Relaxed structures from a DFT study of interstitial H in amorphous Ga-Zn oxide (Ga:Zn = 1:5)

They can include metastable forms and reference structures, such as a clean host or a free molecule. Learned potentials proposed many of the starting structures, and made any amorphous part.

A periodic cell (Ga12HO78Zn60, charge +1), relaxed in r2SCAN:
151
Lattice="12.428 0 0 0 12.428 0 0 0 12.428" pbc="T T T"
Zn 2.952 1.709 0.073
O 5.853 7.666 0.167
Zn 4.848 9.323 0.239
O 3.116 3.615 0.287
O 0.123 8.136 0.442
Zn 5.874 5.647 0.548
O 9.784 3.444 0.647
O 0.626 11.575 0.568
O 6.204 3.603 0.684
Zn 2.692 11.435 0.721
Zn 6.537 12.184 0.791
Zn 7.576 7.795 1.04
O 8.653 11.752 1.113
Zn 8.002 2.775 1.209
Zn 1.902 4.72 1.325
O 0.004 4.954 1.347
Zn 9.471 5.376 1.251
Zn 0.172 9.848 1.356
Ga 9.219 10.062 1.403
O 7.718 5.955 1.62
O 2.518 0.76 1.709
O 2.271 6.911 1.661
O 3.83 10.131 1.671
Zn 0.617 0.508 2.049
Zn 4.666 3.56 1.967
Zn 11.215 3.569 1.989
Zn 0.256 6.857 1.958
O 10.848 10.087 2.181
O 5.133 5.4 2.443
O 8.027 9.14 2.439
Zn 2.748 8.71 2.497
O 6.309 12.325 2.699
O 12.203 2.159 2.76
Zn 8.324 0.152 2.919
O 8.09 2.131 3.009
Zn 3.47 6.095 3.075
O 1.097 9.52 3.11
Zn 4.924 11.001 3.143
O 2.489 4.372 3.181
O 10.043 4.639 3.203
Zn 6.856 5.532 3.41
Zn 3.312 1.063 3.489
O 11.707 7.064 3.531
O 4.701 2.51 3.615
Ga 11.1 10.929 3.781
O 0.113 12.112 3.793
Zn 6.374 1.61 3.949
Zn 0.963 3.313 3.881
O 3.595 7.774 3.979
Zn 11.183 1.199 4.126
Ga 7.66 8.977 4.172
O 9.748 12.148 4.154
Zn 8.901 3.37 4.324
Zn 1.782 11.033 4.278
O 3.551 11.771 4.25
Ga 11.042 5.639 4.427
O 6.948 7.254 4.402
O 6.048 9.908 4.437
Zn 0.11 8.462 4.577
O 2.141 2.039 4.793
Zn 3.501 3.584 4.778
O 7.404 4.423 4.938
Zn 5.26 8.093 4.866
O 12.338 4.414 5.149
O 11.305 9.853 5.216
O 10.166 2.194 5.411
O 7.181 0.658 5.455
Zn 6.437 11.393 5.599
Zn 2.679 8.109 5.685
O 8.616 8.911 5.725
Zn 8.303 6.839 5.839
O 1.909 9.869 5.833
O 10.084 6.193 5.872
O 0.965 7.306 5.954
Zn 9.029 0.63 6.117
O 2.968 4.579 6.3
Zn 1.226 5.391 6.368
Zn 2.01 1.377 6.535
Zn 11.536 3.146 6.459
Ga 9.99 9.85 6.49
O 4.372 7.908 6.595
Zn 6.972 4.365 6.811
O 7.161 6.394 7.315
O 5.954 10.818 7.336
O 9.169 11.331 7.279
O 1.097 12.247 7.271
Ga 1.907 10.64 7.436
Zn 5.09 6.41 7.491
Zn 10.615 5.915 7.701
Zn 0.33 7.8 7.72
O 0.644 2.484 7.787
O 7.732 2.803 7.759
O 3.527 1.528 7.86
Zn 3.644 3.659 7.873
O 10.684 4.005 7.944
O 11.063 9.107 7.877
Zn 4.955 9.265 7.881
O 5.324 4.587 7.973
Zn 4.575 12.269 8.028
O 0.199 5.883 8.091
Zn 12.122 0.807 8.178
O 10.201 1.273 8.17
O 3.509 10.618 8.393
Ga 9.386 2.901 8.553
Zn 7.412 11.002 8.611
O 1.213 9.382 8.773
Zn 6.553 1.829 8.855
Zn 0.257 4.131 9.032
O 9.427 6.676 9.023
Ga 7.387 7.21 8.988
O 5.466 7.752 9.045
Zn 9.873 12.053 9.08
Zn 2.18 1.897 9.29
O 7.885 9.027 9.328
Ga 11.999 10.015 9.323
O 5.999 0.083 9.351
Zn 9.768 8.521 9.357
O 2.48 3.819 9.513
O 11.836 11.807 9.589
Zn 5.93 4.716 9.888
Zn 2.822 9.847 10.103
O 5.647 2.865 10.167
O 9.119 3.452 10.304
O 8.545 11.499 10.282
O 7.243 5.999 10.409
Zn 9.108 5.445 10.563
O 11.064 9.187 10.597
O 12.013 3.656 10.802
Zn 4.916 7.358 10.834
H 2.341 0.081 10.94
O 1.765 0.999 10.94
Zn 4.989 11.971 10.927
Ga 2.965 4.644 11.094
Zn 7.753 9.88 11.146
O 4.594 5.477 11.202
O 3.122 11.402 11.216
Zn 12.375 0.11 11.421
Ga 10.48 2.864 11.417
O 3.38 8.534 11.366
O 1.579 5.793 11.472
O 10.717 1.066 11.609
Zn 8.999 0.226 11.807
Ga 5.966 2.289 11.829
Zn 12.162 5.285 11.825
O 10.326 6.092 12.02
Zn 10.772 7.995 12.048
O 6.13 10.669 11.963
Zn 1.955 7.541 12.195
O 4.776 0.969 12.299
O 7.497 1.355 12.312
O 8.948 8.878 12.412

A periodic cell (Ga12HO78Zn60, charge +1), relaxed in HSE06:
151
Lattice="12.428 0 0 0 12.428 0 0 0 12.428" pbc="T T T"
Zn 2.956 1.718 0.074
O 5.853 7.673 0.166
Zn 4.842 9.331 0.227
O 3.101 3.622 0.276
O 0.121 8.142 0.448
O 9.787 3.446 0.644
Zn 5.877 5.655 0.556
O 0.623 11.572 0.568
O 6.21 3.603 0.695
Zn 2.692 11.441 0.716
Zn 6.547 12.184 0.791
Zn 7.574 7.802 1.038
O 8.66 11.748 1.114
Zn 8.01 2.767 1.209
Zn 9.473 5.377 1.249
Zn 1.905 4.721 1.331
O 0.008 4.953 1.346
Zn 0.164 9.85 1.369
Ga 9.219 10.061 1.41
O 7.725 5.965 1.62
O 2.514 0.765 1.702
O 2.272 6.909 1.657
O 3.824 10.126 1.666
Zn 0.62 0.508 2.049
Zn 4.692 3.564 1.989
Zn 11.217 3.57 1.984
Zn 0.258 6.856 1.956
O 10.841 10.09 2.188
O 5.137 5.404 2.446
O 8.035 9.138 2.443
Zn 2.748 8.708 2.502
O 6.309 12.317 2.695
O 12.201 2.161 2.759
Zn 8.324 0.151 2.916
O 8.089 2.125 3.009
Zn 3.471 6.099 3.065
O 1.096 9.511 3.115
Zn 4.92 10.998 3.14
O 2.488 4.377 3.187
O 10.048 4.634 3.202
Zn 6.862 5.544 3.414
Zn 3.302 1.063 3.49
O 11.714 7.051 3.534
O 4.699 2.501 3.621
Ga 11.105 10.928 3.781
O 0.112 12.107 3.785
Zn 6.373 1.596 3.944
Zn 0.963 3.313 3.885
O 3.599 7.772 3.977
Zn 11.178 1.192 4.111
O 9.753 12.142 4.145
Ga 7.66 8.973 4.168
O 3.546 11.77 4.237
Zn 8.897 3.369 4.322
Zn 1.779 11.023 4.287
Ga 11.037 5.634 4.425
O 6.95 7.26 4.409
O 6.058 9.909 4.431
Zn 0.102 8.452 4.58
O 2.132 2.036 4.798
Zn 3.488 3.574 4.777
O 7.398 4.416 4.936
Zn 5.26 8.104 4.861
O 12.331 4.412 5.149
O 11.306 9.855 5.214
O 7.18 0.642 5.447
O 10.171 2.185 5.405
Zn 6.436 11.379 5.613
Zn 2.689 8.116 5.681
O 8.627 8.921 5.71
O 1.922 9.872 5.846
O 10.076 6.183 5.865
Zn 8.304 6.858 5.851
O 0.978 7.314 5.96
Zn 9.028 0.622 6.096
O 2.96 4.575 6.298
Zn 1.221 5.395 6.362
Zn 2.009 1.381 6.547
Zn 11.525 3.148 6.457
Ga 9.995 9.853 6.485
O 4.381 7.908 6.589
Zn 6.978 4.362 6.813
O 7.167 6.397 7.323
O 5.951 10.813 7.345
O 9.177 11.33 7.271
O 1.095 12.241 7.27
Ga 1.904 10.64 7.443
Zn 5.107 6.421 7.499
Zn 10.608 5.905 7.693
Zn 0.352 7.796 7.729
O 0.641 2.475 7.799
O 7.737 2.803 7.768
O 3.527 1.53 7.861
Zn 3.64 3.676 7.874
O 10.682 3.998 7.945
O 11.06 9.11 7.87
Zn 4.945 9.26 7.88
O 5.326 4.591 7.97
Zn 4.567 12.263 8.039
O 0.19 5.884 8.088
Zn 12.12 0.796 8.177
O 10.206 1.273 8.176
O 3.502 10.612 8.396
Ga 9.389 2.894 8.553
Zn 7.408 10.999 8.615
O 1.206 9.388 8.775
Zn 6.547 1.84 8.867
Zn 0.24 4.13 9.028
O 9.421 6.67 9.016
Ga 7.386 7.208 8.997
O 5.469 7.753 9.05
Zn 9.874 12.049 9.069
O 5.991 0.088 9.346
Zn 2.181 1.913 9.287
Zn 9.766 8.511 9.337
O 7.885 9.023 9.334
Ga 11.99 10.006 9.318
O 2.488 3.826 9.516
O 11.831 11.791 9.59
Zn 5.918 4.724 9.887
Zn 2.818 9.86 10.113
O 5.669 2.874 10.186
O 9.132 3.449 10.299
O 8.546 11.506 10.276
O 7.244 5.998 10.408
Zn 9.108 5.444 10.557
O 11.066 9.158 10.577
O 12.005 3.659 10.801
Zn 4.907 7.356 10.837
H 2.328 0.107 10.934
O 1.763 1.002 10.934
Zn 4.996 11.982 10.936
Ga 2.958 4.652 11.095
Zn 7.765 9.886 11.148
O 4.586 5.479 11.201
O 3.13 11.409 11.217
Zn 12.37 0.103 11.421
Ga 10.481 2.863 11.417
O 3.373 8.534 11.363
O 1.573 5.8 11.455
O 10.718 1.069 11.611
Zn 9.002 0.226 11.809
Ga 5.972 2.296 11.843
Zn 12.163 5.28 11.829
O 10.326 6.094 12.019
Zn 10.773 7.995 12.048
O 6.135 10.673 11.964
Zn 1.947 7.535 12.191
O 4.779 0.983 12.3
O 7.498 1.355 12.316
O 8.953 8.888 12.419

A periodic cell (Ga12HO78Zn60, charge +1), relaxed in r2SCAN:
151
Lattice="12.428 0 0 0 12.428 0 0 0 12.428" pbc="T T T"
O 5.871 7.7 0.192
Zn 4.849 9.33 0.241
O 3.111 3.671 0.365
O 0.149 8.162 0.418
O 0.674 11.619 0.52
Zn 2.721 11.606 0.49
Zn 5.856 5.651 0.589
O 9.75 3.455 0.686
O 6.177 3.577 0.714
Zn 6.565 12.136 0.782
Zn 7.61 7.779 1.026
O 8.63 11.736 1.119
Zn 7.971 2.77 1.22
O 0.018 4.93 1.3
Zn 9.473 5.383 1.286
Zn 0.219 9.891 1.294
Ga 9.243 10.057 1.368
Zn 1.845 4.53 1.5
O 3.755 10.239 1.541
O 2.514 0.881 1.629
O 7.701 5.937 1.622
O 2.3 6.935 1.607
Zn 0.305 6.842 1.897
Zn 0.649 0.542 2.033
Zn 4.642 3.553 1.974
Zn 11.21 3.574 2.009
O 10.887 10.123 2.104
Zn 2.744 8.762 2.396
O 8.12 9.087 2.432
O 5.114 5.394 2.482
O 6.274 12.342 2.665
O 12.23 2.193 2.801
Zn 8.304 0.163 2.916
O 8.069 2.137 3.026
Zn 3.44 6.128 3.044
O 1.093 9.528 3.083
Zn 4.87 11.024 3.055
O 10.06 4.643 3.25
O 2.415 4.436 3.353
Zn 6.861 5.51 3.425
O 11.724 7.028 3.449
Zn 3.244 1.087 3.469
O 4.648 2.525 3.636
Ga 11.1 10.928 3.724
O 0.109 12.118 3.762
Zn 6.328 1.621 3.914
O 3.575 7.849 3.91
Zn 11.192 1.189 4.134
Zn 0.924 3.278 4.059
Ga 7.66 8.977 4.141
O 9.741 12.127 4.118
Zn 1.772 11.032 4.228
O 3.524 11.778 4.192
O 6.013 9.881 4.306
Zn 8.924 3.35 4.357
O 6.972 7.25 4.392
Ga 11.053 5.674 4.459
Zn 0.08 8.437 4.476
Zn 5.258 8.056 4.791
O 2.13 1.987 4.909
Zn 3.487 3.566 4.864
O 7.454 4.444 4.958
O 12.312 4.459 5.247
O 11.28 9.833 5.157
O 7.138 0.629 5.388
O 10.171 2.148 5.422
Zn 6.451 11.342 5.467
Zn 2.686 8.19 5.627
O 8.539 9.015 5.739
O 10.19 6.496 5.847
Zn 8.322 6.86 5.833
O 1 7.298 5.882
O 1.823 9.928 5.851
Zn 8.972 0.655 6.054
Zn 1.282 5.387 6.386
Ga 9.966 9.923 6.439
O 2.946 4.437 6.467
O 4.378 7.835 6.526
Zn 11.497 3.164 6.578
Zn 2.086 1.541 6.755
Zn 7.019 4.316 6.834
O 6.047 10.734 7.218
O 7.19 6.368 7.299
O 9.197 11.43 7.256
Zn 5.087 6.34 7.46
Zn 0.228 8.042 7.475
Ga 1.996 10.634 7.468
O 10.218 4.13 7.585
O 0.568 2.509 7.731
O 7.685 2.673 7.715
Zn 10.506 5.97 7.693
Zn 5.058 9.175 7.796
O 11.052 9.224 7.845
O 1.425 12.331 7.798
Zn 4.755 12.139 7.867
O 3.685 1.375 8.009
O 5.356 4.544 7.994
Zn 3.7 3.52 8.084
O 0.124 6.129 8.071
Zn 12.171 0.847 8.312
O 10.286 1.387 8.347
O 3.637 10.495 8.319
Ga 9.305 2.943 8.559
Zn 7.471 10.988 8.555
Zn 6.491 1.781 8.844
O 1.224 9.411 8.754
H 0.409 5.918 8.973
Ga 7.408 7.201 8.964
O 5.478 7.699 9.011
O 9.417 6.749 9.067
Zn 9.86 12.132 9.094
Zn 9.757 8.606 9.339
O 7.864 9.05 9.286
O 6.088 12.411 9.293
Ga 12.032 10.051 9.354
Zn 2.576 0.548 9.516
O 11.8 11.82 9.636
Zn 0.878 3.056 9.681
O 2.655 3.789 9.669
Zn 5.957 4.719 9.914
Zn 2.907 9.805 10.044
O 5.718 2.868 10.18
O 9.074 3.509 10.311
O 8.589 11.473 10.298
O 7.243 6.036 10.421
Zn 9.112 5.49 10.596
O 11.11 9.133 10.564
O 1.457 1.424 10.843
O 11.893 3.705 10.784
Zn 4.999 7.372 10.835
O 3.103 11.546 10.898
Zn 5.049 11.982 10.873
Zn 7.747 9.879 11.122
Ga 2.996 4.739 11.181
O 4.651 5.509 11.285
O 1.542 5.88 11.281
Zn 12.395 0.227 11.423
Ga 10.405 2.873 11.439
O 3.419 8.55 11.351
O 10.678 1.09 11.677
Zn 8.981 0.221 11.812
Zn 12.182 5.307 11.792
Ga 5.917 2.276 11.852
O 6.123 10.674 11.94
Zn 10.79 7.997 12.045
O 10.333 6.102 12.056
Zn 1.96 7.551 12.145
O 4.647 0.993 12.183
O 7.447 1.329 12.328
Zn 2.802 1.787 12.298
O 8.953 8.88 12.376

A periodic cell (Ga12HO78Zn60, charge +1), relaxed in HSE06:
151
Lattice="12.428 0 0 0 12.428 0 0 0 12.428" pbc="T T T"
O 5.871 7.705 0.189
Zn 4.849 9.336 0.229
O 3.097 3.685 0.357
O 0.147 8.172 0.42
O 0.67 11.618 0.519
Zn 2.718 11.604 0.496
Zn 5.859 5.656 0.592
O 9.753 3.456 0.682
O 6.177 3.576 0.723
Zn 6.576 12.136 0.784
Zn 7.608 7.784 1.022
O 8.638 11.733 1.12
Zn 7.974 2.765 1.218
O 0.017 4.938 1.3
Zn 9.474 5.381 1.279
Zn 0.207 9.898 1.306
Ga 9.241 10.057 1.376
Zn 1.858 4.585 1.494
O 3.753 10.226 1.54
O 2.51 0.88 1.622
O 7.709 5.945 1.621
O 2.292 6.921 1.61
Zn 0.287 6.851 1.895
Zn 0.649 0.545 2.031
Zn 4.647 3.558 1.986
Zn 11.216 3.579 2.004
O 10.879 10.12 2.115
Zn 2.741 8.754 2.405
O 8.122 9.086 2.432
O 5.117 5.397 2.481
O 6.276 12.331 2.664
O 12.226 2.195 2.8
Zn 8.306 0.163 2.916
O 8.069 2.132 3.022
Zn 3.449 6.133 3.048
O 1.093 9.519 3.087
Zn 4.868 11.021 3.057
O 10.066 4.64 3.248
O 2.424 4.438 3.348
Zn 6.864 5.52 3.426
Zn 3.242 1.086 3.468
O 11.723 7.021 3.459
O 4.651 2.515 3.635
Ga 11.106 10.928 3.727
O 0.11 12.114 3.754
Zn 6.33 1.607 3.911
O 3.581 7.849 3.913
Zn 0.93 3.282 4.048
Zn 11.184 1.185 4.117
Ga 7.661 8.97 4.135
O 9.749 12.123 4.11
Zn 1.766 11.024 4.238
O 3.515 11.774 4.179
O 6.028 9.884 4.306
Zn 8.919 3.351 4.35
O 6.97 7.254 4.398
Ga 11.05 5.668 4.458
Zn 0.074 8.431 4.482
Zn 5.26 8.075 4.796
O 2.125 1.986 4.907
Zn 3.479 3.555 4.859
O 7.443 4.435 4.954
O 12.313 4.458 5.241
O 11.286 9.841 5.159
O 7.149 0.617 5.381
O 10.176 2.145 5.415
Zn 6.466 11.329 5.486
Zn 2.693 8.192 5.628
O 8.556 9.018 5.719
O 10.178 6.471 5.846
Zn 8.318 6.874 5.842
O 1.009 7.304 5.889
O 1.834 9.929 5.864
Zn 8.978 0.656 6.051
Zn 1.28 5.39 6.376
Ga 9.972 9.923 6.435
O 2.938 4.431 6.46
O 4.384 7.839 6.525
Zn 11.495 3.162 6.572
Zn 2.077 1.542 6.757
Zn 7.017 4.312 6.833
O 6.041 10.73 7.228
O 7.194 6.373 7.308
O 9.199 11.419 7.252
Zn 5.106 6.354 7.471
Zn 0.249 8.042 7.489
Ga 1.995 10.634 7.476
O 10.239 4.118 7.605
O 0.56 2.495 7.734
O 7.688 2.679 7.727
Zn 10.508 5.956 7.691
Zn 5.046 9.174 7.802
O 11.055 9.225 7.839
O 1.418 12.322 7.793
Zn 4.749 12.134 7.878
O 3.676 1.371 8.004
O 5.353 4.549 7.99
Zn 3.69 3.537 8.082
O 0.126 6.139 8.079
Zn 12.161 0.835 8.301
O 10.275 1.374 8.332
O 3.63 10.493 8.325
Ga 9.311 2.933 8.557
Zn 7.468 10.984 8.558
O 1.219 9.418 8.76
Zn 6.49 1.794 8.859
H 0.414 5.928 8.975
Ga 7.409 7.2 8.974
O 5.483 7.703 9.019
O 9.413 6.741 9.057
Zn 9.863 12.12 9.087
Zn 9.759 8.592 9.318
O 7.867 9.045 9.293
Ga 12.022 10.044 9.347
O 6.083 12.418 9.287
Zn 2.567 0.549 9.513
O 11.797 11.807 9.631
Zn 0.878 3.059 9.68
O 2.65 3.8 9.67
Zn 5.947 4.725 9.911
Zn 2.898 9.816 10.055
O 5.735 2.876 10.197
O 9.089 3.502 10.305
O 8.585 11.482 10.293
O 7.246 6.032 10.418
O 11.108 9.117 10.546
Zn 9.113 5.484 10.586
O 1.453 1.423 10.839
O 11.894 3.7 10.791
Zn 4.985 7.37 10.84
O 3.108 11.553 10.899
Zn 5.056 11.994 10.879
Zn 7.759 9.887 11.124
Ga 2.993 4.743 11.179
O 4.645 5.511 11.282
O 1.54 5.883 11.276
Zn 12.392 0.226 11.42
Ga 10.408 2.873 11.438
O 3.411 8.551 11.351
O 10.675 1.093 11.67
Zn 8.982 0.223 11.815
Zn 12.181 5.298 11.793
Ga 5.917 2.281 11.864
O 6.125 10.68 11.94
Zn 10.789 7.999 12.039
O 10.332 6.105 12.05
Zn 1.952 7.545 12.147
O 4.644 1.007 12.177
O 7.443 1.327 12.332
Zn 2.8 1.8 12.3
O 8.958 8.891 12.382

A periodic cell (Ga12HO78Zn60, charge +1), relaxed in r2SCAN:
151
Lattice="12.428 0 0 0 12.428 0 0 0 12.428" pbc="T T T"
Zn 2.913 1.77 0.068
O 5.858 7.684 0.177
Zn 4.86 9.322 0.248
O 3.13 3.669 0.35
O 0.149 8.151 0.413
Zn 2.701 11.549 0.514
O 0.666 11.572 0.546
O 9.798 3.455 0.627
Zn 5.846 5.65 0.573
O 6.184 3.591 0.726
Zn 6.533 12.167 0.746
Zn 7.599 7.775 1.018
O 8.616 11.726 1.06
Zn 8.014 2.78 1.181
Zn 9.474 5.371 1.228
O 0.019 4.935 1.304
Zn 0.21 9.846 1.345
Zn 1.897 4.679 1.433
Ga 9.226 10.05 1.351
O 7.713 5.935 1.601
O 2.295 6.912 1.633
O 3.751 10.206 1.552
O 2.529 0.789 1.7
Zn 0.275 6.847 1.904
Zn 0.644 0.516 2.045
Zn 4.659 3.582 2.018
Zn 11.22 3.575 1.998
O 10.866 10.117 2.098
Zn 2.733 8.745 2.437
O 8.099 9.093 2.426
O 5.122 5.427 2.478
O 6.272 12.331 2.638
O 12.23 2.172 2.768
Zn 8.3 0.148 2.852
O 8.074 2.121 2.979
Zn 4.878 11.013 3.048
Zn 3.45 6.13 3.102
O 1.087 9.514 3.123
O 10.034 4.641 3.209
O 2.466 4.404 3.294
Zn 6.876 5.522 3.414
Zn 3.27 1.06 3.531
O 11.738 7.052 3.474
O 4.658 2.512 3.646
Ga 11.087 10.9 3.727
O 0.091 12.1 3.766
Zn 6.345 1.612 3.895
Zn 0.95 3.283 3.988
O 3.551 7.846 3.96
Zn 11.185 1.176 4.095
Ga 7.659 8.974 4.144
O 9.714 12.1 4.08
Zn 1.772 11.034 4.246
O 3.548 11.742 4.222
Zn 8.896 3.343 4.326
O 6.01 9.873 4.311
Ga 11.022 5.677 4.418
O 6.965 7.249 4.396
Zn 0.083 8.419 4.58
Zn 5.253 8.056 4.814
O 2.12 1.983 4.9
Zn 3.487 3.561 4.861
O 7.41 4.407 4.932
O 12.294 4.448 5.147
O 11.276 9.83 5.168
O 7.116 0.615 5.38
O 10.123 2.103 5.364
Zn 6.394 11.342 5.473
Zn 2.667 8.233 5.686
O 8.539 9.002 5.744
O 10.173 6.477 5.823
Zn 8.974 0.548 5.948
Zn 8.323 6.872 5.854
O 1.821 9.985 5.889
O 1.004 7.321 5.981
Zn 11.417 3.171 6.448
O 2.909 4.432 6.44
Zn 1.214 5.368 6.375
O 4.371 7.873 6.549
Ga 9.986 9.866 6.466
Zn 2.039 1.618 6.765
Zn 6.997 4.332 6.819
O 6.02 10.759 7.241
O 9.224 11.406 7.238
O 7.155 6.375 7.287
O 10.122 4.115 7.471
Zn 5.064 6.365 7.468
Ga 1.942 10.683 7.513
O 0.496 2.631 7.634
Zn 10.586 5.931 7.665
Zn 0.297 7.783 7.728
O 7.612 2.712 7.761
Zn 5.025 9.206 7.831
O 11.07 9.156 7.865
Zn 4.711 12.164 7.886
O 1.401 12.406 7.863
O 3.655 1.426 8.031
O 5.315 4.565 7.992
Zn 3.653 3.562 8.082
O 0.138 5.834 8.094
O 3.6 10.535 8.347
Zn 12.178 1.004 8.398
O 10.284 1.408 8.399
Ga 9.272 2.942 8.517
Zn 7.453 10.999 8.558
O 1.217 9.4 8.792
Zn 6.412 1.808 8.858
O 9.421 6.73 9.006
Ga 7.397 7.203 8.952
O 5.467 7.716 9.023
Zn 9.873 12.114 9.049
Zn 0.614 4.139 9.055
O 6.045 0.006 9.309
Zn 9.758 8.573 9.34
O 7.864 9.042 9.279
Ga 12.004 10.048 9.33
Zn 2.532 0.677 9.536
O 2.494 3.808 9.607
O 11.815 11.83 9.638
Zn 5.942 4.73 9.896
Zn 2.867 9.864 10.075
O 5.614 2.886 10.202
O 9.165 3.54 10.273
O 8.575 11.479 10.255
O 7.249 6.023 10.4
Zn 9.125 5.504 10.549
O 11.067 9.194 10.584
O 12.08 3.592 10.754
Zn 4.951 7.376 10.83
H 0.969 2.286 10.906
O 3.038 11.639 10.904
Zn 5.009 11.981 10.873
O 1.434 1.426 11.056
Ga 2.983 4.682 11.133
Zn 7.746 9.881 11.108
O 4.62 5.505 11.25
Ga 10.487 2.874 11.376
O 1.571 5.842 11.389
O 3.397 8.589 11.36
Zn 12.298 0.072 11.476
O 10.679 1.087 11.674
Zn 8.967 0.234 11.762
Zn 12.193 5.255 11.781
Ga 5.92 2.3 11.861
O 6.105 10.672 11.916
O 10.365 6.088 12.006
Zn 10.797 7.99 12.021
O 4.707 0.966 12.247
Zn 1.971 7.549 12.162
O 7.462 1.358 12.29
O 8.939 8.863 12.366

A periodic cell (Ga12HO78Zn60, charge +1), relaxed in HSE06:
151
Lattice="12.428 0 0 0 12.428 0 0 0 12.428" pbc="T T T"
Zn 2.908 1.78 0.063
O 5.858 7.69 0.175
Zn 4.857 9.329 0.235
O 3.12 3.676 0.341
O 0.146 8.158 0.421
Zn 2.695 11.55 0.522
O 0.66 11.569 0.545
O 9.801 3.455 0.624
Zn 5.851 5.656 0.577
O 6.187 3.59 0.734
Zn 6.543 12.166 0.746
Zn 7.597 7.781 1.016
O 8.622 11.723 1.062
Zn 8.018 2.773 1.179
Zn 9.476 5.371 1.227
O 0.021 4.938 1.308
Zn 1.903 4.698 1.428
Zn 0.199 9.851 1.357
Ga 9.224 10.051 1.359
O 3.749 10.198 1.549
O 7.72 5.944 1.6
O 2.292 6.913 1.635
O 2.521 0.794 1.69
Zn 0.271 6.851 1.905
Zn 0.642 0.518 2.043
Zn 4.669 3.587 2.029
Zn 11.223 3.577 1.993
O 10.857 10.116 2.109
Zn 2.733 8.744 2.448
O 8.099 9.096 2.426
O 5.125 5.43 2.478
O 6.274 12.322 2.635
O 12.226 2.174 2.767
Zn 8.3 0.148 2.852
O 8.074 2.116 2.976
Zn 4.876 11.011 3.049
Zn 3.455 6.135 3.094
O 1.086 9.508 3.127
O 10.039 4.639 3.207
O 2.471 4.407 3.289
Zn 6.88 5.533 3.415
Zn 3.265 1.061 3.526
O 11.738 7.046 3.48
O 4.66 2.503 3.644
Ga 11.094 10.901 3.73
O 0.092 12.097 3.759
Zn 6.345 1.598 3.89
Zn 0.954 3.287 3.982
O 3.558 7.844 3.961
Zn 11.179 1.172 4.08
Ga 7.66 8.969 4.138
O 9.723 12.099 4.072
O 3.541 11.742 4.207
Zn 8.892 3.343 4.32
O 6.022 9.875 4.311
Zn 1.767 11.028 4.257
Ga 11.02 5.674 4.417
O 6.967 7.255 4.402
Zn 0.075 8.413 4.584
Zn 5.255 8.072 4.816
O 2.114 1.982 4.896
Zn 3.477 3.551 4.854
O 7.403 4.4 4.929
O 12.292 4.448 5.141
O 11.282 9.838 5.17
O 7.124 0.601 5.37
O 10.129 2.101 5.358
Zn 6.405 11.329 5.492
Zn 2.675 8.236 5.684
O 8.555 9.009 5.725
O 10.164 6.458 5.819
Zn 8.978 0.548 5.937
Zn 8.321 6.89 5.862
O 1.836 9.989 5.901
O 1.015 7.327 5.986
Zn 11.415 3.174 6.444
O 2.901 4.422 6.435
Zn 1.21 5.37 6.37
O 4.378 7.876 6.548
Ga 9.992 9.871 6.461
Zn 2.031 1.622 6.766
Zn 7 4.328 6.819
O 9.229 11.403 7.231
O 7.161 6.38 7.296
O 6.014 10.756 7.251
O 10.134 4.104 7.485
Zn 5.084 6.378 7.479
Ga 1.94 10.682 7.521
O 0.491 2.623 7.633
Zn 10.584 5.921 7.662
Zn 0.325 7.777 7.74
O 7.617 2.715 7.773
Zn 5.013 9.204 7.837
O 11.067 9.159 7.858
Zn 4.703 12.159 7.898
O 1.393 12.398 7.865
O 3.644 1.424 8.026
O 5.316 4.569 7.989
Zn 3.649 3.575 8.078
O 0.139 5.836 8.095
Zn 12.168 0.996 8.388
O 10.28 1.401 8.402
O 3.592 10.533 8.353
Ga 9.277 2.935 8.519
Zn 7.448 10.997 8.564
O 1.21 9.403 8.794
Zn 6.412 1.82 8.872
O 9.416 6.723 9
Ga 7.399 7.201 8.962
O 5.472 7.719 9.03
Zn 9.876 12.103 9.04
Zn 0.614 4.133 9.056
O 6.038 0.014 9.304
Zn 9.757 8.562 9.319
O 7.865 9.038 9.287
Ga 11.995 10.037 9.324
Zn 2.522 0.676 9.531
O 2.497 3.825 9.605
O 11.811 11.812 9.635
Zn 5.932 4.736 9.894
Zn 2.857 9.874 10.085
O 5.632 2.893 10.218
O 8.573 11.486 10.25
O 9.18 3.536 10.27
O 7.251 6.02 10.399
Zn 9.126 5.5 10.543
O 11.07 9.165 10.565
O 12.081 3.587 10.761
Zn 4.94 7.373 10.834
H 0.955 2.284 10.906
O 3.041 11.646 10.905
Zn 5.015 11.992 10.88
O 1.425 1.43 11.049
Ga 2.979 4.688 11.133
Zn 7.757 9.887 11.11
O 4.614 5.506 11.249
Ga 10.49 2.871 11.377
O 1.569 5.842 11.392
O 3.389 8.59 11.358
Zn 12.294 0.07 11.471
O 10.678 1.087 11.671
Zn 8.967 0.234 11.764
Zn 12.193 5.248 11.788
Ga 5.92 2.305 11.873
O 6.106 10.677 11.915
O 10.365 6.089 12.005
Zn 10.798 7.99 12.02
O 4.704 0.98 12.243
Zn 1.961 7.547 12.164
O 7.458 1.356 12.292
O 8.945 8.874 12.373
